Relaxed surfaces of NiSn7Ga16O40 (Pmm2)

Miller indices refer to the conventional cell with roughly a = 10.1 Å, b = 7.5 Å, c = 10.0 Å. A slab's termination, or an adsorbate's site, needn't be the most stable one. Unless it was free, the lattice is the bulk crystal's, which may come from another functional.

A (021) slab (48 Ga, 3 Ni, 120 O and 21 Sn atoms), relaxed in PBEsol with the first 76 atoms held:
192
Lattice="10.075 0 0 0 21.2917 0 0 0 25.0591" pbc="T T F"
O 0 0.55 10.612
O 0 5.628 10.645
O 0 11.147 10.63
O 0 16.313 10.748
O 3.217 5.116 10.892
O 6.858 5.116 10.892
O 3.226 10.406 10.909
O 6.849 10.406 10.909
O 3.217 15.764 10.9
O 6.858 15.764 10.9
O 3.27 21.067 10.903
O 6.805 21.067 10.903
O 1.788 1.514 12.232
O 8.287 1.514 12.232
O 1.715 6.837 12.25
O 8.36 6.837 12.25
O 1.576 17.489 12.248
O 8.499 17.489 12.248
O 1.788 12.172 12.263
O 8.287 12.172 12.263
O 5.038 0.781 12.525
O 5.038 6.094 12.529
O 5.038 11.427 12.525
O 5.038 16.74 12.529
Ni 0 16.432 12.645
Sn 0 0.403 12.665
Sn 0 5.634 12.702
Sn 0 11.05 12.669
Ga 3.037 15.891 12.848
Ga 7.038 15.891 12.848
Ga 3.098 21.167 12.838
Ga 6.977 21.167 12.838
Ga 3.11 5.203 12.864
Ga 6.965 5.203 12.864
Ga 3.098 10.539 12.885
Ga 6.977 10.539 12.885
O 1.307 15.166 13.12
O 8.768 15.166 13.12
O 1.419 4.361 13.18
O 8.656 4.361 13.18
O 1.377 9.718 13.174
O 8.698 9.718 13.174
O 1.377 20.36 13.162
O 8.698 20.36 13.162
O 3.663 3.517 13.497
O 6.413 3.517 13.497
O 3.611 8.839 13.536
O 6.464 8.839 13.536
O 3.6 14.198 13.484
O 6.475 14.198 13.484
O 3.611 19.46 13.468
O 6.464 19.46 13.468
Ga 1.951 2.678 13.812
Ga 8.124 2.678 13.812
Ga 1.86 8 13.82
Ga 8.215 8 13.82
Ga 1.851 13.436 13.77
Ga 8.224 13.436 13.77
Ga 1.86 18.641 13.807
Ga 8.215 18.641 13.807
Sn 5.038 2.185 13.998
Sn 5.038 7.537 13.997
Sn 5.038 12.875 13.981
Sn 5.038 18.176 13.978
O 0 1.818 14.135
O 0 12.513 14.117
O 0 17.591 14.15
O 0 6.984 14.253
O 3.226 1.077 14.414
O 6.849 1.077 14.414
O 3.217 6.435 14.405
O 6.858 6.435 14.405
O 3.27 11.738 14.408
O 6.805 11.738 14.408
O 3.217 17.078 14.397
O 6.858 17.078 14.397
O 9.047 15.923 7.866
O 1.793 0.005 8.736
O 8.277 0.014 8.743
O 1.822 10.601 8.72
O 8.301 10.668 8.729
O 7.86 16.138 8.676
O 1.608 5.264 8.785
O 8.462 5.267 8.787
O 1.896 15.956 8.771
O 5.037 4.583 9.011
O 5.044 9.88 9.044
O 5.039 20.568 8.997
O 5.026 15.241 9.056
Sn 0 9.681 9.175
Sn 0.142 14.94 9.191
Sn 10.067 20.344 9.172
Ni 10.072 4.278 9.332
Ga 3.046 3.941 9.405
Ga 7.025 3.942 9.406
Ga 3.125 9.188 9.446
Ga 6.939 9.204 9.444
O 1.479 13.507 9.368
Ga 3.196 14.556 9.43
Ga 3.133 19.891 9.438
Ga 6.92 19.894 9.435
O 8.68 8.291 9.526
Ga 6.866 14.541 9.456
O 1.376 18.941 9.543
O 8.67 18.922 9.467
O 1.317 3.027 9.554
O 8.754 3.027 9.551
O 1.361 8.298 9.638
O 8.66 13.732 9.612
O 3.595 2.159 9.835
O 6.476 2.163 9.84
O 3.595 7.41 9.798
O 6.454 12.752 9.827
O 6.468 7.429 9.855
O 3.608 18.132 9.935
O 3.677 12.798 9.972
O 6.45 18.181 10.09
Ga 1.879 1.346 10.208
Ga 8.191 1.349 10.212
Ga 1.836 6.557 10.207
Ga 8.228 6.567 10.203
Ga 1.966 11.905 10.215
Ga 8.186 11.98 10.198
Ga 1.876 17.253 10.245
Sn 5.035 6.116 10.348
Ga 8.192 17.299 10.309
Sn 5.037 0.845 10.36
Sn 5.058 11.423 10.394
Sn 5.031 16.813 10.42
O 1.82 2.852 15.736
O 8.256 2.85 15.736
O 1.813 13.492 15.719
O 8.265 13.493 15.719
O 1.785 18.816 15.717
O 8.29 18.815 15.718
O 1.542 8.121 15.804
O 8.533 8.125 15.803
O 5.038 2.167 16.043
O 5.032 7.442 16.033
O 5.041 12.893 16.017
O 5.038 18.116 16.026
Sn 0.001 1.796 16.238
Ni 0.004 6.91 16.233
Sn 0.002 12.438 16.242
Sn 0 17.732 16.241
Ga 3.118 1.332 16.432
Ga 6.958 1.332 16.432
Ga 3.019 6.615 16.378
Ga 7.063 6.613 16.376
Ga 3.141 12.057 16.358
Ga 6.937 12.059 16.36
Ga 3.114 17.302 16.41
Ga 6.961 17.304 16.411
O 1.405 0.492 16.815
O 8.672 0.492 16.815
O 1.33 5.834 16.844
O 8.752 5.831 16.835
O 1.413 11.106 16.833
O 8.668 11.103 16.818
O 1.412 16.452 16.846
Ga 2.16 9.414 16.933
Ga 7.916 9.414 16.938
O 3.761 10.336 16.86
O 6.322 10.352 16.921
O 8.663 16.454 16.853
O 3.638 15.628 17.139
O 6.435 15.628 17.126
O 3.637 20.948 17.132
O 6.439 20.948 17.131
Ga 1.862 4.035 17.219
Ga 8.217 4.034 17.218
O 3.611 5.015 17.154
O 6.47 5.014 17.152
Ga 1.897 14.683 17.218
Ga 8.179 14.684 17.216
Ga 1.88 19.996 17.206
Ga 8.196 19.996 17.206
Sn 5.038 8.888 17.421
Sn 5.039 3.614 17.48
Sn 5.038 14.266 17.51
Sn 5.038 19.56 17.473
O 0.001 3.339 17.62
O 0.002 13.968 17.605
O 0 19.302 17.607
O 3.241 2.653 17.934
O 6.835 2.652 17.934
O 3.211 8.039 17.866
O 6.863 8.028 17.856
O 3.237 13.26 17.922
O 6.844 13.267 17.924
O 3.231 18.593 17.91
O 6.844 18.593 17.911

A (021) slab (48 Ga, 3 Ni, 120 O and 21 Sn atoms), relaxed in PBEsol with the first 64 atoms held:
192
Lattice="10.075 0 0 0 21.2917 0 0 0 23.4721" pbc="T T F"
O 1.788 10.843 10.645
O 8.287 10.843 10.645
O 1.788 0.209 10.676
O 8.287 0.209 10.676
O 1.576 5.526 10.661
O 8.499 5.526 10.661
O 1.715 16.166 10.663
O 8.36 16.166 10.663
O 5.038 4.777 10.942
O 5.038 10.11 10.938
O 5.038 15.423 10.942
O 5.038 20.756 10.938
Ni 0 4.469 11.058
Sn 0 9.732 11.078
Sn 0 14.963 11.115
Sn 0 20.379 11.082
Ga 3.037 3.928 11.261
Ga 7.038 3.928 11.261
Ga 3.098 9.205 11.251
Ga 6.977 9.205 11.251
Ga 3.11 14.532 11.277
Ga 6.965 14.532 11.277
Ga 3.098 19.868 11.298
Ga 6.977 19.868 11.298
O 1.307 3.203 11.533
O 8.768 3.203 11.533
O 1.377 8.397 11.575
O 8.698 8.397 11.575
O 1.419 13.69 11.593
O 8.656 13.69 11.593
O 1.377 19.047 11.587
O 8.698 19.047 11.587
O 3.6 2.236 11.897
O 6.475 2.236 11.897
O 3.611 7.497 11.881
O 6.464 7.497 11.881
O 3.663 12.846 11.91
O 6.413 12.846 11.91
O 3.611 18.168 11.949
O 6.464 18.168 11.949
Ga 1.851 1.474 12.183
Ga 8.224 1.474 12.183
Ga 1.86 6.679 12.22
Ga 8.215 6.679 12.22
Ga 1.951 12.007 12.225
Ga 8.124 12.007 12.225
Ga 1.86 17.329 12.233
Ga 8.215 17.329 12.233
Sn 5.038 0.912 12.394
Sn 5.038 6.213 12.391
Sn 5.038 11.513 12.411
Sn 5.038 16.866 12.41
O 0 0.55 12.53
O 0 11.147 12.548
O 0 5.628 12.563
O 0 16.313 12.666
O 3.217 5.116 12.81
O 6.858 5.116 12.81
O 3.226 10.406 12.827
O 6.849 10.406 12.827
O 3.217 15.764 12.818
O 6.858 15.764 12.818
O 3.27 21.067 12.821
O 6.805 21.067 12.821
O 1.796 9.31 7.149
O 8.279 9.31 7.149
O 1.761 3.982 7.193
O 8.314 3.982 7.193
O 1.816 19.918 7.155
O 8.259 19.918 7.155
O 1.605 14.55 7.25
O 8.47 14.55 7.25
O 5.038 3.252 7.518
O 5.038 8.569 7.478
O 5.038 13.882 7.496
O 5.038 19.185 7.517
Sn 0 8.334 7.563
Sn 0 18.974 7.59
Sn 0 2.968 7.657
Ni 0 13.594 7.816
O 1.415 1.582 7.897
O 8.66 1.582 7.897
Ga 3.135 2.566 7.906
Ga 6.94 2.566 7.906
O 1.388 6.933 7.912
O 8.687 6.933 7.912
Ga 3.131 7.893 7.883
Ga 6.944 7.893 7.883
Ga 3.059 13.23 7.892
Ga 7.016 13.23 7.892
Ga 3.128 18.512 7.897
Ga 6.947 18.512 7.897
O 1.303 12.33 8.029
O 8.772 12.33 8.029
O 1.379 17.583 7.988
O 8.696 17.583 7.988
O 3.588 11.447 8.243
O 6.487 11.447 8.243
O 3.639 0.79 8.327
O 6.436 0.79 8.327
O 3.604 16.716 8.256
O 6.471 16.716 8.256
O 3.602 6.13 8.376
O 6.473 6.13 8.376
Ga 1.876 10.616 8.648
Ga 8.199 10.616 8.648
Ga 1.862 15.887 8.646
Ga 8.213 15.887 8.646
Ga 1.856 5.263 8.683
Ga 8.219 5.263 8.683
Ga 1.927 21.224 8.654
Ga 8.148 21.224 8.654
Sn 5.038 10.149 8.804
Sn 5.038 15.428 8.817
Sn 5.038 20.748 8.846
Sn 5.038 4.817 8.853
O 0 9.752 9.036
O 0 14.946 9.04
O 0 20.417 9.036
O 0 4.293 9.195
O 3.221 9.094 9.344
O 6.854 9.094 9.344
O 3.196 3.777 9.37
O 6.879 3.777 9.37
O 3.209 14.402 9.375
O 6.866 14.402 9.375
O 3.205 19.705 9.379
O 6.87 19.705 9.379
O 1.807 1.545 14.111
O 8.268 1.545 14.111
O 1.767 6.863 14.121
O 8.308 6.863 14.121
O 1.811 12.205 14.137
O 8.264 12.205 14.137
O 1.553 17.536 14.117
O 8.522 17.536 14.117
O 5.038 0.861 14.432
O 5.038 6.164 14.431
O 5.038 11.51 14.446
O 5.038 16.805 14.433
Ni 0 16.522 14.599
Sn 0 0.497 14.663
Sn 0 5.768 14.68
Sn 0 11.158 14.663
Ga 3.113 0.001 14.804
Ga 6.962 0.001 14.804
Ga 3.121 5.332 14.837
Ga 6.954 5.332 14.837
Ga 3.044 16.02 14.805
Ga 7.031 16.02 14.805
Ga 3.12 10.695 14.874
Ga 6.955 10.695 14.874
O 1.322 15.281 15.14
O 8.754 15.281 15.14
O 1.403 9.852 15.238
O 8.672 9.852 15.238
O 1.39 20.457 15.214
O 8.685 20.457 15.214
O 1.421 4.5 15.269
O 8.654 4.5 15.269
O 3.652 3.654 15.513
O 6.423 3.654 15.513
O 3.634 8.997 15.525
O 6.441 8.997 15.525
O 3.591 14.359 15.503
O 6.484 14.359 15.503
O 3.618 19.618 15.489
O 6.457 19.618 15.489
Ga 1.906 2.708 15.617
Ga 8.169 2.708 15.617
Ga 1.877 8.052 15.605
Ga 8.198 8.052 15.605
Ga 1.833 13.471 15.557
Ga 8.242 13.471 15.557
Ga 1.824 18.651 15.624
Ga 8.251 18.651 15.624
Sn 5.038 18.262 15.84
Sn 5.038 2.264 15.893
Sn 5.038 7.612 15.875
Sn 5.038 12.972 15.879
O 0 2.041 16.013
O 0 7.362 16.019
O 0 12.764 15.986
O 0 17.832 16.085
O 3.225 1.302 16.322
O 6.85 1.302 16.322
O 3.231 6.646 16.309
O 6.844 6.646 16.309
O 3.248 12.015 16.332
O 6.828 12.015 16.332
O 3.202 17.298 16.269
O 6.873 17.298 16.269

A (010) slab (32 Ga, 2 Ni, 80 O and 14 Sn atoms), relaxed in PBEsol with the first 64 atoms held:
128
Lattice="9.9656 0 0 0 10.075 0 0 0 27.4405" pbc="T T F"
O 2.278 0 10.884
Sn 8.168 0 10.884
O 9.527 1.419 10.884
O 6.882 1.715 10.884
Ga 1.36 1.951 10.884
Ga 8.628 3.11 10.884
O 3.07 3.226 10.884
O 0.463 3.663 10.884
Sn 1.887 5.038 10.884
O 7.676 5.038 10.884
O 0.463 6.413 10.884
O 3.07 6.849 10.884
Ga 8.628 6.965 10.884
Ga 1.36 8.124 10.884
O 6.882 8.36 10.884
O 9.527 8.656 10.884
Sn 3.086 0 12.758
O 7.45 0 12.812
O 4.511 1.377 12.763
O 1.894 1.788 12.773
Ga 6.346 1.86 12.763
Ga 3.641 3.098 12.782
O 8.017 3.217 12.761
O 5.461 3.611 12.793
O 2.683 5.038 12.756
Sn 6.842 5.038 12.767
O 5.461 6.464 12.793
O 8.017 6.858 12.761
Ga 3.641 6.977 12.782
Ga 6.346 8.215 12.763
O 1.894 8.287 12.773
O 4.511 8.698 12.763
O 2.227 0 14.629
Ni 8.005 0 14.629
O 9.358 1.307 14.629
O 6.876 1.576 14.629
Ga 1.24 1.851 14.629
Ga 8.583 3.037 14.629
O 3.054 3.27 14.629
O 0.426 3.6 14.629
Sn 1.839 5.038 14.629
O 7.676 5.038 14.629
O 0.426 6.475 14.629
O 3.054 6.805 14.629
Ga 8.583 7.038 14.629
Ga 1.24 8.224 14.629
O 6.876 8.499 14.629
O 9.358 8.768 14.629
O 7.45 0 16.446
Sn 3.086 0 16.499
O 4.511 1.377 16.495
O 1.894 1.788 16.485
Ga 6.346 1.86 16.494
Ga 3.641 3.098 16.476
O 8.017 3.217 16.497
O 5.461 3.611 16.465
O 2.683 5.038 16.501
Sn 6.842 5.038 16.491
O 5.461 6.464 16.465
O 8.017 6.858 16.497
Ga 3.641 6.977 16.476
Ga 6.346 8.215 16.494
O 1.894 8.287 16.485
O 4.511 8.698 16.495
O 0.361 3.577 6.86
O 0.361 6.498 6.86
O 2.118 0 7.088
O 9.463 1.317 7.081
O 2.857 3.246 7.083
Sn 1.779 5.038 7.136
O 7.795 5.038 7.111
O 2.857 6.829 7.083
O 9.463 8.758 7.081
O 7.099 1.6 7.165
Ga 1.327 1.857 7.238
Ga 8.538 3.063 7.249
Ga 8.538 7.012 7.249
Ga 1.327 8.218 7.238
O 7.099 8.475 7.165
Ni 8.201 0 7.342
Sn 3.063 0 8.933
O 4.488 1.391 8.924
Ga 3.619 3.117 8.932
O 5.46 3.617 8.903
Sn 6.872 5.038 8.929
O 5.46 6.458 8.903
Ga 3.619 6.958 8.932
O 4.488 8.684 8.924
O 7.377 0 8.963
O 1.89 1.81 9.041
Ga 6.328 1.869 8.951
O 2.657 5.038 8.992
Ga 6.328 8.206 8.951
O 1.89 8.265 9.041
O 8.047 3.225 9.065
O 8.047 6.85 9.065
O 6.863 1.744 18.333
O 3.101 3.215 18.332
O 3.101 6.86 18.332
O 6.863 8.331 18.333
O 2.302 0 18.388
Sn 8.111 0 18.442
Ga 1.369 1.926 18.429
Ga 8.63 3.122 18.411
O 0.491 3.647 18.434
Sn 1.921 5.038 18.443
O 7.68 5.038 18.358
O 0.491 6.428 18.434
Ga 8.63 6.953 18.411
Ga 1.369 8.149 18.429
O 9.508 1.412 18.491
O 9.508 8.663 18.491
Sn 3.142 0 20.247
Ga 6.384 1.864 20.165
Ga 3.615 3.141 20.161
Sn 6.837 5.038 20.217
Ga 3.615 6.934 20.161
Ga 6.384 8.211 20.165
O 7.183 0 20.311
O 2.084 1.805 20.304
O 7.903 3.233 20.264
O 2.847 5.038 20.28
O 7.903 6.842 20.264
O 2.084 8.27 20.304
O 4.575 1.401 20.491
O 5.42 3.624 20.462
O 5.42 6.451 20.462
O 4.575 8.674 20.491

A (101) slab (32 Ga, 2 Ni, 80 O and 14 Sn atoms), relaxed in PBEsol with the first 48 atoms held:
128
Lattice="7.4888 0 0 0 14.1711 0 0 0 28.7822" pbc="T T F"
O 0 3.715 11.554
O 3.744 3.62 11.656
O 1.836 1.273 11.979
O 5.653 1.273 11.979
Ga 0 9.196 12.221
Ga 3.744 9.352 12.237
O 0 11.481 12.513
O 3.744 11.461 12.556
O 1.856 9.611 12.731
O 5.633 9.611 12.731
O 0 5.652 13.129
Ga 1.847 11.771 13.052
Ga 5.642 11.771 13.052
O 3.744 5.691 13.329
O 1.868 3.351 13.518
O 5.621 3.351 13.518
Ga 0 3.877 13.795
Ga 3.744 3.857 13.878
Sn 1.862 1.23 13.964
Sn 5.627 1.23 13.964
O 1.836 13.416 13.985
O 5.653 13.416 13.985
O 0 8.574 14.225
O 3.744 8.61 14.262
O 0 1.817 14.557
O 3.744 1.817 14.557
Ga 0 6.564 14.826
Sn 1.87 9.179 14.836
Sn 5.618 9.179 14.836
O 1.866 11.159 14.881
O 5.623 11.159 14.881
Ga 3.744 6.577 14.981
O 1.856 7.068 15.246
O 5.633 7.068 15.246
O 0 4.748 15.476
O 3.744 4.73 15.547
Ga 1.865 12.793 15.846
Ga 5.623 12.793 15.846
O 1.868 0.761 16.08
O 5.621 0.761 16.08
O 3.744 13.067 16.329
O 0 12.964 16.423
Ga 0 1.033 16.608
Ga 3.744 1.116 16.59
O 1.866 9.201 16.817
O 5.623 9.201 16.817
O 0 6.831 17.113
O 3.744 6.874 17.094
O 0 1.816 7.222
O 3.744 1.754 7.276
O 1.902 4.396 7.6
O 5.587 4.396 7.6
Sn 1.856 2.446 7.807
Sn 5.633 2.446 7.807
O 1.842 0.261 8.104
O 5.647 0.261 8.104
Ga 0 13.899 8.116
Ga 3.744 13.997 8.068
O 3.744 12.168 8.248
O 0 12.07 8.337
Ga 1.862 5.706 8.87
Ga 5.627 5.706 8.87
O 1.843 7.66 8.887
O 5.646 7.66 8.887
O 3.744 5.981 9.301
O 0 5.821 9.402
Ga 0 8.022 9.539
Ga 3.744 8.11 9.502
O 1.884 2.292 9.767
O 5.605 2.292 9.767
O 3.744 14.168 10.049
O 0 14.136 10.073
Sn 3.744 11.885 10.211
Ga 1.866 0.413 10.342
Ga 5.623 0.413 10.342
O 3.744 9.876 10.275
Sn 0 11.821 10.302
O 0 9.777 10.353
O 1.815 5.228 10.927
O 5.673 5.228 10.927
O 1.884 12.468 10.913
O 5.605 12.468 10.913
Ni 0 5.602 11.287
O 0 7.472 11.33
Ga 1.866 3.157 11.422
Ga 5.623 3.157 11.422
Sn 3.744 5.73 11.393
O 3.744 7.699 11.353
Ga 1.848 7.349 17.377
Ga 5.64 7.349 17.377
O 0 2.734 17.484
O 3.744 2.77 17.473
Sn 0 4.738 17.474
Sn 3.744 4.753 17.507
O 1.853 12.236 18.013
O 5.636 12.236 18.013
O 1.881 5.314 18.051
O 5.608 5.314 18.051
O 0 0.404 18.414
Ga 1.864 10.112 18.436
Ga 5.625 10.112 18.436
Ni 0 12.645 18.358
O 3.744 0.581 18.537
O 0 10.717 18.569
Sn 3.744 12.776 18.706
O 3.744 10.48 18.774
O 1.78 8.229 19.03
O 5.709 8.229 19.03
Ga 0 2.163 19.31
Ga 3.744 2.302 19.334
O 3.744 4.314 19.618
O 0 4.435 19.584
O 1.831 2.645 19.936
O 5.658 2.645 19.936
Ga 1.853 4.621 20.069
Ga 5.636 4.621 20.069
O 0 12.696 20.184
Ga 0 10.933 20.588
O 1.73 10.196 20.699
O 5.758 10.196 20.699
O 3.744 12.397 20.661
Ga 3.744 10.572 20.755
Sn 1.802 7.979 20.99
Sn 5.686 7.979 20.99
O 1.992 6.037 21.204
O 5.496 6.037 21.204
O 3.744 8.728 21.434
O 0 8.379 21.764

A (011) slab (32 Ga, 2 Ni, 80 O and 14 Sn atoms), relaxed in PBEsol with the first 52 atoms held:
128
Lattice="10.075 0 0 0 12.4658 0 0 0 26.9605" pbc="T T F"
Ga 3.11 7.817 11.186
Ga 6.965 7.817 11.186
Ga 1.86 10.771 11.317
Ga 8.215 10.771 11.317
O 1.788 4.1 11.617
O 8.287 4.1 11.617
Sn 5.038 10.376 11.617
O 1.419 7.099 11.726
O 8.656 7.099 11.726
O 0 9.917 12.019
O 5.038 3.479 12.104
Sn 0 3.155 12.345
O 3.663 6.378 12.268
O 6.413 6.378 12.268
O 3.217 9.434 12.318
O 6.858 9.434 12.318
Ga 3.098 2.698 12.66
Ga 6.977 2.698 12.66
Ga 1.951 5.661 12.806
Ga 8.124 5.661 12.806
Sn 5.038 5.24 13.123
O 1.576 11.467 13.127
O 8.499 11.467 13.127
O 1.377 2.014 13.197
O 8.698 2.014 13.197
O 0 4.927 13.358
O 5.038 10.828 13.607
O 3.611 1.236 13.744
O 6.464 1.236 13.744
O 3.226 4.294 13.834
O 6.849 4.294 13.834
Ni 0 10.565 13.805
Ga 3.037 10.103 14.152
Ga 7.038 10.103 14.152
Ga 1.86 0.546 14.299
Ga 8.215 0.546 14.299
Sn 5.038 0.148 14.595
O 1.788 6.369 14.637
O 8.287 6.369 14.637
O 1.307 9.484 14.618
O 8.768 9.484 14.618
O 0 12.101 14.924
O 5.038 5.728 15.097
O 3.6 8.658 15.238
O 6.475 8.658 15.238
Sn 0 5.407 15.341
O 3.217 11.678 15.305
O 6.858 11.678 15.305
Ga 3.098 4.978 15.693
Ga 6.977 4.978 15.693
Ga 1.851 8.007 15.727
Ga 8.224 8.007 15.727
O 1.593 6.74 7.302
O 8.482 6.74 7.302
O 5.038 6.191 7.722
O 3.458 9.116 7.683
O 6.617 9.116 7.683
Ni 0 5.981 8.109
Ga 3.118 5.616 8.283
Ga 6.957 5.616 8.283
Sn 5.038 8.15 8.415
Ga 2.01 8.254 8.404
Ga 8.065 8.254 8.404
O 1.798 1.699 8.664
O 8.277 1.699 8.664
O 1.321 4.825 8.657
O 8.754 4.825 8.657
O 0 7.635 8.893
O 3.601 4.007 9.125
O 6.474 4.007 9.125
O 5.038 1.057 9.193
Sn 0 0.883 9.323
O 3.217 7.095 9.444
O 6.858 7.095 9.444
Ga 1.874 3.363 9.743
Ga 8.202 3.363 9.743
Ga 3.131 0.542 9.757
Ga 6.944 0.542 9.757
Sn 5.038 2.929 10.044
O 1.689 9.197 10.108
O 8.386 9.197 10.108
O 1.387 12.108 10.065
O 8.688 12.108 10.065
O 0 2.636 10.369
O 5.038 8.634 10.522
O 3.598 11.524 10.83
O 6.477 11.524 10.83
O 3.22 2.085 10.852
O 6.855 2.085 10.852
Sn 0 8.197 10.92
O 1.77 1.215 16.09
O 8.305 1.215 16.09
Sn 5.038 7.522 16.08
O 1.392 4.276 16.224
O 8.683 4.276 16.224
O 0 7.184 16.414
O 5.038 0.633 16.577
O 3.297 6.565 16.835
O 6.778 6.565 16.835
Sn 0 0.331 16.922
O 3.631 3.609 16.865
O 6.444 3.609 16.865
Ga 1.872 2.742 17.223
Ga 8.203 2.742 17.223
Ga 3.121 12.408 17.201
Ga 6.954 12.408 17.201
O 1.823 8.683 17.504
O 8.252 8.683 17.504
Sn 5.038 2.393 17.606
O 0 2.21 17.804
O 1.413 11.764 17.864
O 8.662 11.764 17.864
O 5.038 7.977 18.113
O 3.23 1.588 18.284
O 6.845 1.588 18.284
O 3.644 10.992 18.319
O 6.431 10.992 18.319
Ga 2.977 7.468 18.528
Ga 7.098 7.468 18.528
Sn 0 7.589 18.535
Ga 1.859 10.145 18.692
Ga 8.216 10.145 18.692
Sn 5.038 9.779 19.085
O 1.55 6.579 19.236
O 8.525 6.579 19.236
O 0 9.552 19.255
O 3.226 8.979 19.764
O 6.849 8.979 19.764
